Relaxed structures: amorphous SiO2/HfO2 with an oxide layer of 50% B and 50% Ta

Each slab has the added oxide between SiO2 below and HfO2 above. Learned potentials melted, quenched and relaxed it. DFT then relaxed only its middle, for up to 12 steps.

A slab (B4Hf24O112Si24Ta4), relaxed in r2SCAN:
168
Lattice="10.5 0 0 0 10.5 0 0 0 30" pbc="T T F"
O 2.996 5.014 5.411
O 5.366 3.873 5.812
O 5.246 6.572 5.752
Si 4.455 5.193 6.114
O 7.318 8.254 6.347
O 0.257 4.085 6.376
Si 1.819 4.564 6.479
O 7.016 1.911 6.551
O 10.146 8.079 6.701
Si 5.887 7.631 6.837
O 3.101 0.407 6.932
O 2.465 3.141 7
Si 5.922 2.995 7.072
O 1.563 6.036 7.142
O 4.772 8.794 7.09
Si 8.675 8.676 7.184
O 8.685 10.321 7.233
O 2.119 8.527 7.518
Si 8.118 1.306 7.585
Si 0.922 7.451 7.581
Si 3.167 1.871 7.68
O 9.255 2.443 7.696
Si 3.418 9.474 7.665
O 4.739 2.2 7.828
Si 10.026 3.853 7.829
O 4.248 5.209 7.772
O 6.521 4.073 8.163
O 9.201 5.213 8.229
O 6.17 6.789 8.21
O 8.483 7.932 8.61
Si 5.619 5.339 8.682
O 7.323 1.287 8.999
O 0.644 3.569 8.983
O 2.486 1.594 9.136
Si 9.276 6.598 9.128
O 0.328 7.123 9.075
O 3.622 9.763 9.268
Si 1.548 2.663 9.986
O 5.52 5.298 10.27
Si 7.634 1.043 10.574
O 8.723 6.231 10.593
O 4.657 7.739 10.683
Si 3.631 8.997 10.674
O 8.726 10.355 10.814
O 2.389 3.692 10.927
O 0.494 1.878 10.963
O 2.201 8.36 10.994
O 8.338 2.372 11.177
O 6.322 0.683 11.433
Si 5.01 6.335 11.406
O 10.096 4.228 11.555
Si 9.816 2.675 11.753
Si 9.617 5.725 11.845
O 4.004 10.081 11.802
O 0.43 6.635 11.869
O 3.779 5.586 12.112
Si 1.219 7.989 12.193
O 0.161 9.207 12.218
Si 9.136 9.668 12.222
Si 2.873 4.266 12.371
O 8.227 8.356 12.419
O 6.154 6.664 12.495
Si 5.348 0.039 12.562
O 3.644 3.074 13.102
Si 6.88 7.918 13.2
O 8.88 5.754 13.269
O 5.96 9.223 13.275
O 9.848 2.356 13.359
O 1.745 4.8 13.441
O 8.836 0.184 13.486
O 2.074 7.578 13.55
O 5.032 1.059 13.751
O 2.396 0.869 14.001
B 9.24 1.358 14.077
Si 3.694 1.881 14.2
O 0.867 9.687 14.637
O 7.346 7.447 14.688
Ta 1.699 6.166 14.777
B 1.912 0.008 14.962
O 10.419 7.535 14.984
Ta 8.777 6.296 15.121
B 10.468 8.93 15.314
O 9.009 1.627 15.405
O 0.037 5.085 15.391
O 3.413 5.709 15.399
O 3.735 2.393 15.702
O 7.965 4.688 15.829
O 9.584 9.411 16.178
O 2.401 10.444 16.219
Hf 9.798 3.456 16.281
O 0.927 2.598 16.661
Hf 8.131 0.124 16.835
O 1.714 6.622 16.834
O 6.786 1.751 16.928
O 8.762 6.727 17.043
O 5.507 6.834 16.993
O 6.787 9.291 17.108
Hf 2.566 1.624 17.219
Ta 3.778 5.858 17.326
O 5.316 4.435 17.488
Hf 7.017 5.594 17.603
O 9.847 4.491 18.075
Hf 0.161 6.39 18.083
Ta 5.961 2.654 18.269
O 4.153 2.204 18.397
O 2.925 4.595 18.386
Hf 5.553 8.57 18.433
O 4.449 10.13 18.474
O 8.742 0.536 18.605
O 3.715 7.328 18.635
O 7.435 3.935 18.84
O 2.004 0.929 19.029
O 6.76 6.743 19.23
O 9.671 7.937 19.158
O 1.219 6.27 19.681
O 6.24 1.581 19.833
Hf 3.599 0.613 20.007
Hf 9.309 3.943 20.088
B 10.307 8.806 20.054
O 6.785 9.198 20.052
O 0.712 3.6 20.209
O 1.096 8.927 20.226
Hf 7.824 0.539 20.367
Hf 2.577 4.083 20.39
Hf 2.636 7.568 20.436
Hf 8.008 7.578 20.462
O 8.989 5.79 20.838
O 8.9 2.192 20.894
O 3.677 2.472 20.918
O 3.574 5.792 20.95
O 3.779 9.226 20.895
O 9.277 9.35 20.887
O 2.522 0.565 22.567
O 7.773 0.565 22.556
O 2.523 4.043 22.565
O 7.774 4.042 22.557
O 2.535 7.553 22.561
O 7.786 7.553 22.552
O 5.062 7.553 22.749
O 5.051 0.555 22.761
O 10.303 0.556 22.762
O 5.052 4.049 22.761
O 10.303 4.049 22.763
O 10.313 7.552 22.753
Hf 9.186 2.301 23.046
Hf 3.947 5.801 23.043
Hf 9.199 5.8 23.039
Hf 3.946 9.303 23.045
Hf 9.199 9.302 23.037
Hf 3.935 2.303 23.052
Hf 6.53 0.554 24.144
Hf 6.53 4.048 24.145
Hf 1.284 7.551 24.146
Hf 6.536 7.552 24.137
Hf 1.276 0.553 24.153
Hf 1.278 4.048 24.152
O 2.572 2.304 24.534
O 7.823 2.303 24.525
O 2.581 5.801 24.516
O 7.831 5.801 24.508
O 2.58 9.304 24.517
O 7.831 9.305 24.506
O 0.129 2.301 24.575
O 5.381 2.303 24.574
O 0.14 5.805 24.57
O 5.391 5.806 24.566
O 0.139 9.299 24.569
O 5.392 9.3 24.567

A slab (B4Hf24O112Si24Ta4), relaxed in r2SCAN:
168
Lattice="10.5 0 0 0 10.5 0 0 0 29" pbc="T T F"
O 10.183 8.895 5.065
O 0.717 1.18 5.288
O 9.416 6.224 5.336
O 10.373 3.712 5.414
O 7.665 4.291 5.685
O 4.187 0.811 5.782
O 5.076 3.48 5.828
Si 9.2 7.764 5.831
Si 0.645 10.102 5.76
O 7.568 8.087 5.884
O 2.205 9.547 5.915
O 2.51 2.918 5.964
Si 9.216 4.729 5.989
Si 0.905 2.618 6.09
O 4.89 8.663 6.238
Si 3.995 2.358 6.356
Si 6.223 4.49 6.433
O 5.842 6.102 6.395
Si 3.746 9.859 6.456
Si 6.169 7.696 6.693
O 10.27 10.38 7.093
O 9.73 7.758 7.365
O 9.373 4.705 7.62
O 0.59 2.769 7.71
O 4.166 2.169 7.977
O 6.368 3.982 7.961
Si 9.988 9.17 8.107
O 3.679 10.112 8.076
O 3.408 4.995 8.236
O 6.127 0.39 8.258
O 6.428 7.874 8.317
Si 10.389 3.931 8.632
Si 4.596 0.791 8.739
O 0.977 9.071 8.727
O 8.571 9.499 8.784
O 0.875 5.004 9.278
Si 7.372 10.452 9.256
Si 2.466 5.442 9.357
Si 6.584 4.327 9.492
O 2.45 7.085 9.648
O 7.886 5.269 9.7
O 9.641 3.204 9.949
Si 6.346 8.041 9.921
O 8.312 0.995 10.005
Si 1.588 8.343 10.013
O 4.304 1.075 10.278
O 5.373 4.941 10.331
O 6.537 9.587 10.344
O 6.966 3.032 10.375
B 8.25 6.16 10.628
Si 8.432 2.427 10.671
O 7.6 7.341 10.669
O 5.038 7.65 10.816
O 0.249 7.977 10.85
O 2.823 4.932 10.944
O 2.41 9.386 10.986
Si 4.289 4.669 11.486
O 9.252 5.954 11.567
Si 4.535 1.555 11.779
O 4.356 3.133 12.091
Si 10.031 7.289 12.068
O 6.013 1.08 12.167
O 8.432 2.121 12.329
Si 4.991 7.375 12.405
Si 2.872 9.646 12.487
O 3.555 0.588 12.679
O 4.714 5.797 12.654
O 9 8.354 12.688
O 3.701 8.255 13.038
Si 7.265 1.289 13.109
O 0.677 7.014 13.231
O 6.304 7.995 13.17
Si 7.713 8.7 13.56
O 1.731 9.488 13.645
O 7.695 10.318 13.676
O 6.633 2.076 14.447
Ta 1.824 7.775 14.496
O 2.716 6.136 14.874
O 8.148 7.993 15.004
O 10.2 3.026 15.094
O 10.075 5.434 15.063
B 0.226 4.277 15.289
B 2.75 5.033 15.657
O 10.291 10.314 15.671
O 5.521 10.261 15.755
O 0.565 7.817 15.92
O 1.485 4.36 15.975
Ta 5.958 1.513 16.11
Ta 9.126 6.818 16.055
Ta 9.851 1.5 16.241
O 3.883 4.569 16.192
O 2.872 8.831 16.228
O 3.967 1.786 16.293
O 1.535 1.3 16.443
O 7.826 5.561 16.385
O 7.975 1.231 16.489
B 2.694 1.967 16.772
Hf 1.14 9.608 17.13
Hf 4.436 9.517 17.389
O 6.147 3.13 17.579
O 9.073 8.115 17.59
O 9.89 2.98 17.738
O 6.283 8.506 17.833
O 2.575 2.868 17.867
O 6.024 0.535 18.033
O 9.807 5.656 17.954
O 9.858 0.333 18.062
Hf 4.401 4.46 18.128
O 2.803 0 18.186
Hf 7.812 4.567 18.165
O 2.608 5.577 18.193
O 6.055 5.636 18.208
Hf 0.94 4.379 18.328
Hf 7.855 9.745 18.281
O 1.009 8.223 18.807
O 4.17 8.195 18.999
Hf 6.075 7.216 19.45
Hf 9.659 7.175 19.42
Hf 9.767 1.814 19.541
Hf 6.114 1.925 19.526
O 7.934 3.042 19.529
Hf 2.598 7.061 19.544
Hf 2.709 1.562 19.578
O 4.418 3.068 19.593
O 0.914 3.11 19.81
O 7.976 5.849 19.821
O 7.938 8.398 19.787
O 7.92 0.548 19.907
O 0.82 5.865 19.991
O 4.381 5.883 20.012
O 0.938 0.604 20.064
O 4.46 0.606 20.085
O 2.661 1.759 21.637
O 6.16 1.757 21.638
O 9.667 1.761 21.639
O 2.66 7.009 21.636
O 6.164 7.006 21.634
O 9.671 7.011 21.637
O 2.658 4.481 21.834
O 6.16 4.479 21.831
O 9.661 4.482 21.831
O 2.662 9.732 21.837
O 6.161 9.729 21.831
O 9.663 9.732 21.836
Hf 0.912 0.347 22.124
Hf 4.411 0.345 22.122
Hf 7.911 0.344 22.123
Hf 0.91 5.599 22.12
Hf 4.408 5.594 22.116
Hf 7.91 5.594 22.118
Hf 2.657 3.009 23.223
Hf 6.158 3.008 23.223
Hf 9.661 3.011 23.223
Hf 2.662 8.258 23.223
Hf 6.161 8.255 23.221
Hf 9.664 8.26 23.225
O 0.911 1.717 23.596
O 4.409 1.712 23.596
O 7.907 1.712 23.594
O 0.907 4.159 23.649
O 4.409 4.154 23.644
O 7.909 4.155 23.645
O 0.911 6.965 23.596
O 4.412 6.96 23.59
O 7.912 6.962 23.59
O 4.413 9.402 23.648
O 7.909 9.404 23.648
O 0.913 9.408 23.653

A slab (B4Hf24O112Si24Ta4), relaxed in r2SCAN:
168
Lattice="10.5 0 0 0 10.5 0 0 0 29" pbc="T T F"
O 1.71 0.561 5.084
O 2.025 3.406 5.212
O 8.828 3.955 5.523
O 2.77 6.049 5.474
O 9.518 6.581 5.464
O 4.935 7.755 5.587
O 2.35 8.626 5.592
O 10.242 9.147 5.558
Si 1.447 2 5.805
O 10.325 1.927 5.928
Si 1.227 9.735 5.927
O 7.623 1.511 6.033
Si 3.375 7.465 6.043
O 7.717 8.217 6.139
Si 2.111 4.739 6.188
Si 9.323 7.994 6.246
Si 8.882 2.516 6.3
Si 9.522 5.212 6.307
Si 6.15 8.318 6.559
O 0.576 4.932 6.686
O 5.924 9.937 6.651
Si 6.875 0.625 7.199
O 2.175 1.933 7.262
O 3.033 4.495 7.483
O 1.116 10.161 7.517
O 8.635 5.38 7.674
O 3.365 7.484 7.668
O 9.944 7.774 7.752
O 8.842 2.826 7.898
O 5.944 7.46 7.939
O 8.086 10.448 8.044
O 5.98 1.523 8.191
Si 1.67 0.915 8.415
Si 8.258 4.146 8.649
Si 4.543 7.228 8.757
O 6.67 3.954 8.873
O 0.125 1.274 9
Si 2.82 4.308 9.086
Si 9.249 0.397 9.22
Si 5.628 2.749 9.2
O 4.099 3.272 9.306
Si 9.498 7.957 9.299
O 2.522 0.186 9.614
O 1.482 3.533 9.628
O 4.928 5.91 9.585
O 2.513 5.854 9.667
O 4.419 8.483 9.746
O 7.999 7.618 9.831
O 9.797 9.47 9.764
O 10.487 6.891 9.926
O 9.296 4.179 9.978
O 8.418 1.121 10.427
Si 1.382 6.594 10.61
O 6.183 10.297 10.625
O 6.073 2.333 10.702
Si 0.262 3.918 10.711
B 5.456 5.455 10.754
O 1.909 8.138 11.014
Si 5.142 9.147 11.021
Si 2.358 9.771 11.022
O 6.739 5.675 11.123
Si 6.99 1.075 11.178
Si 7.384 7.159 11.264
O 4.614 4.679 11.51
O 0.882 5.259 11.493
O 6.084 8.044 11.739
O 0.158 2.666 11.772
O 3.827 9.748 11.772
O 1.375 0.23 11.896
B 5.012 3.691 12.348
O 8.609 7.117 12.309
O 4.128 2.575 12.51
Si 0.851 1.532 12.717
O 7.039 1.147 12.8
O 6.049 3.691 13.192
O 2.012 2.334 13.558
B 3.311 2.597 13.655
B 8.453 6.817 13.652
O 10.471 0.929 13.965
Ta 5.833 1.953 14.096
O 7.243 7.007 14.21
O 9.534 6.349 14.349
O 4.804 0.351 14.424
O 4.015 2.836 14.798
O 2.122 10.117 14.787
Si 0.736 0.32 15.288
O 4.306 8.019 15.347
O 6.423 2.514 15.713
Ta 3.813 9.806 15.677
O 1.243 6.794 15.927
O 5.143 5.544 15.99
Hf 6.559 7.162 16.035
Ta 10.103 5.903 16.123
O 0.228 4.205 16.157
Hf 3.209 6.423 16.186
O 10.477 9.8 16.282
O 1.103 1.468 16.401
O 8.028 5.716 16.462
O 7.495 8.859 16.478
O 2.992 4.505 16.68
Hf 4.941 3.642 16.751
O 5.144 10.032 16.958
Hf 1.688 3.135 17.269
O 2.657 10.153 17.442
O 3.656 2.267 17.688
Hf 7.864 10.25 17.839
O 3.293 7.074 17.91
O 9.513 1.109 18.045
O 9.796 6.28 18.083
O 6.401 6.865 18.139
O 6.391 1.262 18.189
Ta 0.645 10.279 18.155
O 6.061 4.057 18.373
Hf 7.792 5.409 18.469
Hf 4.374 0.439 18.567
O 9.541 9.178 18.622
O 0.734 3.506 18.87
O 1.288 8.775 19.242
O 8.358 3.726 19.442
O 7.081 9.454 19.379
O 4.357 9.098 19.61
O 0.932 0.891 19.733
Hf 9.859 2.32 19.689
Hf 10.085 7.519 19.687
Hf 6.567 2.475 19.753
Hf 2.922 7.588 19.768
Hf 6.079 7.889 19.835
O 8.134 6.637 20.133
O 4.845 1.416 20.24
O 8.123 1.305 20.292
O 1.206 6.476 20.252
O 4.597 6.516 20.297
O 2.912 2.442 21.883
O 6.412 2.449 21.888
O 9.906 2.446 21.877
O 2.921 7.69 21.878
O 6.427 7.697 21.882
O 9.911 7.692 21.873
O 2.917 5.163 22.079
O 6.416 5.17 22.085
O 9.916 5.164 22.074
O 2.919 10.415 22.07
O 6.417 10.419 22.077
O 9.914 10.418 22.067
Hf 1.165 1.03 22.356
Hf 4.667 1.034 22.368
Hf 8.165 1.038 22.362
Hf 1.166 6.276 22.36
Hf 4.667 6.281 22.367
Hf 8.169 6.285 22.364
Hf 2.913 3.692 23.47
Hf 6.414 3.699 23.474
Hf 9.912 3.693 23.466
Hf 2.918 8.944 23.461
Hf 6.422 8.947 23.467
Hf 9.917 8.946 23.457
O 1.157 2.396 23.831
O 4.66 2.399 23.844
O 8.165 2.404 23.84
O 1.166 7.649 23.826
O 4.672 7.65 23.837
O 8.177 7.653 23.839
O 1.164 4.84 23.894
O 4.661 4.843 23.899
O 8.166 4.847 23.895
O 1.168 10.091 23.881
O 4.667 10.091 23.891
O 8.17 10.097 23.888

A slab (B4Hf24O112Si24Ta4), relaxed in r2SCAN:
168
Lattice="10.5 0 0 0 10.5 0 0 0 29" pbc="T T F"
O 8.546 9.016 5.098
O 9.991 1.163 5.295
O 8.214 6.169 5.328
O 1.482 3.083 5.724
O 9.409 3.753 5.741
Si 9.007 10.452 5.85
O 6.736 4.058 5.924
Si 7.879 7.685 5.862
O 2.165 5.665 6.007
O 6.249 7.796 6.017
O 7.59 0.715 6.067
Si 10.462 2.546 6.084
Si 8.198 4.75 6.171
O 4.088 3.887 6.344
O 3.49 7.952 6.311
Si 2.477 4.132 6.492
O 5.176 10.099 6.533
Si 4.969 8.501 6.755
Si 2.273 7.023 6.905
Si 5.566 3.624 6.973
O 0.841 7.789 6.955
Si 6.334 0.602 7.085
O 9.816 9.944 7.175
O 5.664 2.043 7.285
O 8.616 7.689 7.3
O 10.492 2.224 7.667
Si 10.016 8.405 7.676
O 8.33 4.993 7.788
O 2.137 4.033 8.077
O 4.992 8.235 8.344
O 5.89 4.426 8.371
O 2.608 6.528 8.43
O 6.987 0.029 8.45
O 0.131 5.567 8.914
Si 1.728 5.275 9.034
Si 7.31 4.896 9.052
Si 0.077 1.559 9.154
O 1.492 0.745 9.332
O 10.023 8.03 9.285
O 4.262 0.137 9.523
O 9.312 0.599 9.485
Si 4.364 8.97 9.662
Si 7.788 0.237 9.831
O 7.732 3.578 9.853
O 8.043 6.152 9.87
Si 9.678 6.518 9.866
O 2.761 8.958 10.123
Si 2.724 0.131 10.188
O 10.471 2.67 10.335
O 2.054 4.999 10.585
O 7.67 9.335 10.598
O 7.075 1.309 10.824
O 5.232 8.403 10.91
Si 7.263 2.865 11.2
O 10.322 6.221 11.36
Si 6.652 8.639 11.625
O 2.775 0.82 11.657
O 5.93 3.603 11.706
Si 10.082 2.642 11.926
Si 1.063 5.256 11.858
O 8.508 3.043 12.241
O 7.469 7.363 12.245
O 10.226 1.087 12.405
O 0.517 3.85 12.479
O 3.643 3.052 12.882
O 4.337 5.455 12.867
Si 3.391 1.462 13.023
Si 4.987 3.965 12.983
O 1.961 5.959 13.011
O 6.512 9.412 13.065
O 9.312 9.432 13.146
O 4.884 0.899 13.35
B 9.935 0.141 13.366
B 3.233 5.994 13.476
Ta 8.077 8.127 13.895
O 2.507 1.161 14.313
O 5.935 3.783 14.281
O 7.598 1.285 14.486
O 1.477 8.985 14.516
Ta 6.005 0.194 14.669
O 10.266 0.435 14.669
O 9.631 3.157 14.733
O 3.441 6.649 14.684
O 9.061 6.805 14.704
O 6.389 7.116 14.773
Hf 7.713 3.275 15.123
O 7.642 9.421 15.349
O 4.816 9.27 15.365
Ta 4.859 7.462 15.631
B 1.558 8.221 15.596
Hf 1.602 0.177 15.736
B 0.094 3.34 15.685
O 0.331 4.622 16.069
Hf 8.83 0.367 16.161
O 0.65 7.368 16.173
O 5.682 1.051 16.307
O 0.708 2.254 16.332
O 7.843 4.839 16.495
Hf 9.57 6.073 16.497
O 2.418 8.791 16.596
O 8.111 2.217 16.805
O 10.471 9.915 17.041
O 5.117 6.775 17.398
O 2.434 0.628 17.707
O 7.962 7.083 17.755
O 7.828 10.439 17.875
O 3.02 3.879 18.013
Hf 6.586 1.621 18.12
Hf 6.609 5.489 18.128
O 2.385 6.577 18.054
Hf 0.975 8.333 18.121
O 5.975 3.575 18.238
Hf 1.248 2.297 18.364
O 10.298 6.667 18.447
O 0.618 4.207 18.639
Si 1.963 5.062 18.556
O 4.72 8.966 19.149
O 10.316 1.347 19.16
O 4.871 1.539 19.242
Hf 3.521 0.044 19.369
Hf 3.908 7.185 19.412
Ta 8.745 7.3 19.512
Hf 8.924 0.073 19.552
Hf 4.26 3.541 19.564
O 5.061 5.494 19.594
O 10.081 8.836 19.555
O 7.727 5.627 19.835
O 2.279 8.749 19.75
O 7.547 1.572 19.911
O 2.5 1.95 19.965
O 2.572 5.272 20.048
O 7.624 8.753 19.984
O 3.604 0.065 21.584
O 8.856 0.068 21.593
O 3.603 3.569 21.586
O 8.853 3.571 21.593
O 3.605 7.068 21.585
O 8.856 7.067 21.592
O 1.077 0.073 21.784
O 6.329 0.075 21.784
O 1.075 3.572 21.781
O 6.328 3.574 21.784
O 1.078 7.071 21.783
O 6.329 7.074 21.786
Hf 2.191 1.823 22.069
Hf 7.443 1.823 22.076
Hf 2.192 5.322 22.069
Hf 7.443 5.323 22.078
Hf 2.193 8.822 22.07
Hf 7.444 8.823 22.077
Hf 4.856 0.071 23.17
Hf 10.108 0.072 23.176
Hf 4.856 3.572 23.17
Hf 10.108 3.572 23.175
Hf 4.856 7.072 23.171
Hf 10.108 7.071 23.175
O 3.561 1.82 23.54
O 8.813 1.823 23.549
O 3.563 5.324 23.541
O 3.563 8.82 23.542
O 0.754 1.823 23.597
O 6.002 1.823 23.598
O 0.756 5.321 23.596
O 6.003 5.322 23.598
O 8.813 5.324 23.551
O 0.755 8.823 23.596
O 6.003 8.825 23.597
O 8.815 8.819 23.55

A slab (B4Hf24O112Si24Ta4), relaxed in r2SCAN:
168
Lattice="10.5 0 0 0 10.5 0 0 0 29" pbc="T T F"
O 1.194 2.421 5.068
O 9.444 0.815 5.428
O 3.773 2.955 5.493
O 1.853 4.984 5.451
O 1.628 7.661 5.546
O 5.391 8.342 5.702
O 7.312 9.922 5.727
O 5.031 0.62 5.842
Si 2.246 3.444 5.786
O 3.962 6.274 5.772
O 1.341 10.381 5.847
Si 0.433 1.247 5.89
O 9.752 8.802 6.016
Si 2.404 6.354 6.141
O 6.418 5.698 6.273
Si 0.856 8.887 6.284
Si 5.823 9.786 6.316
Si 8.786 10.09 6.279
Si 4.861 2.137 6.4
O 6.269 3.005 6.412
Si 5.295 6.881 6.416
Si 6.443 4.4 7.265
O 0.125 1.775 7.393
O 2.088 3.343 7.385
O 2.34 6.485 7.77
O 1.108 8.76 7.882
O 5.719 9.681 7.944
O 8.699 10.322 7.895
O 4.353 1.982 7.951
O 5.27 7.155 8.017
O 5.158 4.375 8.261
O 7.704 4.504 8.296
Si 0.986 2.712 8.373
Si 1.553 7.498 8.783
Si 5.941 8.342 8.873
O 0.121 3.906 9.02
Si 4.628 3.086 9.105
O 7.547 8.32 9.15
O 0.374 6.595 9.429
Si 8.332 9.751 9.365
O 1.508 1.988 9.756
O 3.367 3.691 9.883
O 7.354 0.358 10.026
Si 7.766 4.495 9.952
Si 0.077 5.139 10.031
O 2.487 7.968 9.992
O 5.541 2.322 10.209
O 5.22 8.611 10.277
O 7.996 2.942 10.351
O 9.56 9.49 10.383
O 9.068 5.251 10.566
Si 6.975 1.754 10.723
O 6.484 5.195 10.682
Si 2.168 3.074 10.772
O 1.225 4.501 11.06
Si 2.247 8.103 11.598
O 1.268 9.374 11.813
Si 5.174 8.575 11.893
Si 10.183 9.668 11.884
Si 5.964 5.678 12.181
O 1.709 6.733 12.241
O 9.911 0.725 12.278
O 7.052 1.526 12.323
O 2.592 2.926 12.279
O 6.079 7.306 12.341
O 3.64 8.405 12.329
O 4.417 5.275 12.445
O 5.574 9.976 12.582
Hf 2.501 4.96 12.774
O 9.599 8.518 12.889
O 9.469 3.002 13.025
B 9.661 1.661 13.255
O 6.934 4.977 13.26
Si 6.402 0.554 13.45
O 9.549 6.197 13.499
B 10.062 7.45 13.641
Hf 8.71 4.529 14.015
O 5.708 1.671 14.442
O 1.566 4.496 14.393
O 7.367 10.2 14.415
O 9.601 1.244 14.557
O 0.502 7.596 14.645
O 1.054 9.891 15.001
B 1.318 8.565 15.13
O 4.677 6.431 15.466
O 7.47 7.019 15.549
O 7.331 3.984 15.626
Si 1.022 3.916 15.786
O 2.45 8.198 15.819
O 5.302 8.997 15.811
O 1.15 2.288 15.903
O 9.865 4.212 15.855
Hf 7.339 9.008 15.974
Ta 0.094 0.661 16.054
Ta 5.719 2.511 16.153
Ta 6.3 5.708 16.226
O 4.857 4.114 16.449
O 9.139 9.845 16.538
Ta 4.105 7.861 16.626
O 4.45 1.411 16.848
O 1.734 4.722 16.952
O 9.373 1.677 17.34
Hf 8.701 3.653 17.499
O 6.881 2.418 17.746
O 5.657 6.865 17.689
O 1.316 10.429 17.708
O 7.405 5.25 17.854
O 6.888 9.62 17.927
O 4.076 9.227 18.172
Hf 3.216 0.67 18.276
O 2.431 2.541 18.326
O 3.158 6.661 18.274
Hf 3.006 4.526 18.444
Hf 8.64 0.122 18.564
O 9.983 3.732 18.92
O 9.582 8.97 19.051
O 4.876 4.223 19.25
B 3.317 7.455 19.409
O 4.817 0.847 19.557
Hf 6.277 5.968 19.574
Hf 5.726 9.324 19.6
Hf 0.791 9.593 19.642
Hf 0.843 2.529 19.68
Hf 6.032 2.529 19.706
O 10.134 0.864 19.782
O 7.321 0.764 20.039
O 4.574 7.526 19.989
O 2.207 8.027 19.988
O 2.16 0.687 20.104
O 7.256 4.172 20.143
O 2.035 4.259 20.109
O 7.099 7.758 20.052
O 0.861 6.009 21.75
O 0.861 9.509 21.749
O 6.111 9.507 21.75
O 0.862 2.507 21.751
O 6.112 2.506 21.753
O 6.111 6.009 21.751
O 3.39 2.5 21.947
O 8.639 2.502 21.948
O 3.389 5.999 21.947
O 8.64 5.999 21.949
O 3.389 9.5 21.947
O 8.639 9.5 21.946
Hf 7.526 0.75 22.235
Hf 2.276 0.75 22.236
Hf 2.277 4.25 22.235
Hf 7.527 4.252 22.236
Hf 2.277 7.75 22.233
Hf 7.527 7.75 22.235
Hf 4.862 2.499 23.337
Hf 10.113 2.501 23.337
Hf 4.862 6 23.336
Hf 10.113 6 23.335
Hf 4.863 9.499 23.335
Hf 10.113 9.5 23.335
O 0.908 0.755 23.709
O 6.158 0.752 23.707
O 0.908 4.256 23.705
O 6.157 4.254 23.708
O 0.908 7.755 23.706
O 6.158 7.755 23.708
O 3.717 0.749 23.761
O 8.967 0.75 23.759
O 3.716 4.249 23.761
O 8.967 4.25 23.764
O 3.717 7.749 23.759
O 8.968 7.75 23.761
